Relaxed crystal structures

La2Dy3Ge4 (P21/c), relaxed in r2SCAN:
{"group": "P2_1/c", "cell": {"a": 8.09, "b": 7.932, "c": 7.816, "beta": 111.99}, "sites": [["La", "4e", 0.3037, 0.181, 0.4364], ["Dy", "2a", 0, 0, 0], ["Dy", "4e", 0.2612, 0.6599, 0.2684], ["Ge", "4e", 0.0023, 0.1298, 0.6286], ["Ge", "4e", 0.4084, 0.5417, 0.6679]]}

LaNb2B6 (Immm), relaxed in r2SCAN:
{"group": "Immm", "cell": {"a": 3.265, "b": 7.315, "c": 8.593}, "sites": [["La", "2a", 0, 0, 0], ["Nb", "4j", 0.5, 0, 0.3398], ["B", "4h", 0, 0.1479, 0.5], ["B", "8l", 0, 0.2338, 0.3034]]}

LaNb2B6 (Cmmm), relaxed in r2SCAN:
{"group": "Cmmm", "cell": {"a": 4.799, "b": 11.685, "c": 3.739}, "sites": [["La", "2a", 0, 0, 0], ["Nb", "4i", 0, 0.2903, 0], ["B", "4j", 0, 0.4233, 0.5], ["B", "8q", 0.1894, 0.1745, 0.5]]}

LaNbVB6 (Amm2), relaxed in r2SCAN:
{"group": "Amm2", "cell": {"a": 3.615, "b": 4.706, "c": 11.659}, "sites": [["La", "2a", 0, 0, 0], ["V", "2a", 0, 0, 0.2895], ["Nb", "2a", 0, 0, 0.7123], ["B", "2b", 0.5, 0, 0.4216], ["B", "2b", 0.5, 0, 0.5768], ["B", "4e", 0.5, 0.1843, 0.1768], ["B", "4e", 0.5, 0.1994, 0.8264]]}

LaTiCrB6 (Imm2), relaxed in r2SCAN:
{"group": "Imm2", "cell": {"a": 3.169, "b": 6.903, "c": 8.431}, "sites": [["La", "2a", 0, 0, 0], ["Ti", "2b", 0.5, 0, 0.344], ["Cr", "2b", 0.5, 0, 0.6546], ["B", "4d", 0, 0.1355, 0.5052], ["B", "4d", 0, 0.2381, 0.3013], ["B", "4d", 0, 0.227, 0.6995]]}

LaRu2Be6 (Cmmm), relaxed in PBEsol:
{"group": "Cmmm", "cell": {"a": 5.492, "b": 13.727, "c": 2.985}, "sites": [["La", "2a", 0, 0, 0], ["Ru", "4i", 0, 0.2839, 0], ["Be", "4j", 0, 0.4207, 0.5], ["Be", "8q", 0.1934, 0.1762, 0.5]]}

La2NbRh3Be12 (P6/mmm), relaxed in r2SCAN:
{"group": "P6/mmm", "cell": {"a": 8.461, "c": 3.529}, "sites": [["La", "2c", "1/3", "2/3", 0], ["Nb", "1a", 0, 0, 0], ["Rh", "3g", 0.5, 0, 0.5], ["Be", "6j", 0.2975, 0, 0], ["Be", "6m", 0.1467, 0.2934, 0.5]]}

La2NbCo3Be12 (P6/mmm), relaxed in r2SCAN:
{"group": "P6/mmm", "cell": {"a": 8.383, "c": 3.466}, "sites": [["La", "2c", "1/3", "2/3", 0], ["Nb", "1a", 0, 0, 0], ["Co", "3g", 0.5, 0, 0.5], ["Be", "6j", 0.303, 0, 0], ["Be", "6m", 0.148, 0.296, 0.5]]}

La2MgPd3Be12 (P6/mmm), relaxed in r2SCAN:
{"group": "P6/mmm", "cell": {"a": 8.49, "c": 3.685}, "sites": [["La", "2c", "1/3", "2/3", 0], ["Mg", "1a", 0, 0, 0], ["Pd", "3g", 0.5, 0, 0.5], ["Be", "6j", 0.2898, 0, 0], ["Be", "6m", 0.1543, 0.3086, 0.5]]}

La2NbIr3Be12 (P6/mmm), relaxed in r2SCAN:
{"group": "P6/mmm", "cell": {"a": 8.459, "c": 3.537}, "sites": [["La", "2c", "1/3", "2/3", 0], ["Nb", "1a", 0, 0, 0], ["Ir", "3g", 0.5, 0, 0.5], ["Be", "6j", 0.2998, 0, 0], ["Be", "6m", 0.1477, 0.2954, 0.5]]}
